Relaxed crystal structures

Rb2SiF6 (Fm-3m), relaxed in r2SCAN:
{"group": "Fm-3m", "cell": {"a": 8.406}, "sites": [["Rb", "8c", 0.25, 0.25, 0.25], ["Si", "4a", 0, 0, 0], ["F", "24e", 0.202, 0, 0]]}

Rb2NiF6 (Fm-3m), relaxed in r2SCAN:
{"group": "Fm-3m", "cell": {"a": 8.406}, "sites": [["Rb", "8c", 0.25, 0.25, 0.25], ["Ni", "4a", 0, 0, 0], ["F", "24e", 0.2117, 0, 0]]}

Rb2PdF6 (Fm-3m), relaxed in r2SCAN:
{"group": "Fm-3m", "cell": {"a": 8.538}, "sites": [["Rb", "8c", 0.25, 0.25, 0.25], ["Pd", "4a", 0, 0, 0], ["F", "24e", 0.2246, 0, 0]]}

Rb2ZnF6 (Fm-3m), relaxed in r2SCAN:
{"group": "Fm-3m", "cell": {"a": 8.472}, "sites": [["Rb", "8c", 0.25, 0.25, 0.25], ["Zn", "4a", 0, 0, 0], ["F", "24e", 0.221, 0, 0]]}

Rb2BeF6 (Fm-3m), relaxed in r2SCAN:
{"group": "Fm-3m", "cell": {"a": 8.356}, "sites": [["Rb", "8c", 0.25, 0.25, 0.25], ["Be", "4a", 0, 0, 0], ["F", "24e", 0.2036, 0, 0]]}

Rb2CuF6 (I4/mmm), relaxed in r2SCAN:
{"group": "I4/mmm", "cell": {"a": 6.08, "c": 8.117}, "sites": [["Rb", "4d", 0, 0.5, 0.25], ["Cu", "2a", 0, 0, 0], ["F", "4e", 0, 0, 0.2161], ["F", "8h", 0.216, 0.216, 0]]}

Rb2TiF6 (Fm-3m), relaxed in r2SCAN:
{"group": "Fm-3m", "cell": {"a": 8.574}, "sites": [["Rb", "8c", 0.25, 0.25, 0.25], ["Ti", "4a", 0, 0, 0], ["F", "24e", 0.2182, 0, 0]]}

Rb2SnF6 (Fm-3m), relaxed in r2SCAN:
{"group": "Fm-3m", "cell": {"a": 8.728}, "sites": [["Rb", "8c", 0.25, 0.25, 0.25], ["Sn", "4a", 0, 0, 0], ["F", "24e", 0.2258, 0, 0]]}

Rb2Li6Pd (Fm-3m), relaxed in r2SCAN:
{"group": "Fm-3m", "cell": {"a": 10.507}, "sites": [["Rb", "8c", 0.25, 0.25, 0.25], ["Pd", "4a", 0, 0, 0], ["Li", "24e", 0.2396, 0, 0]]}
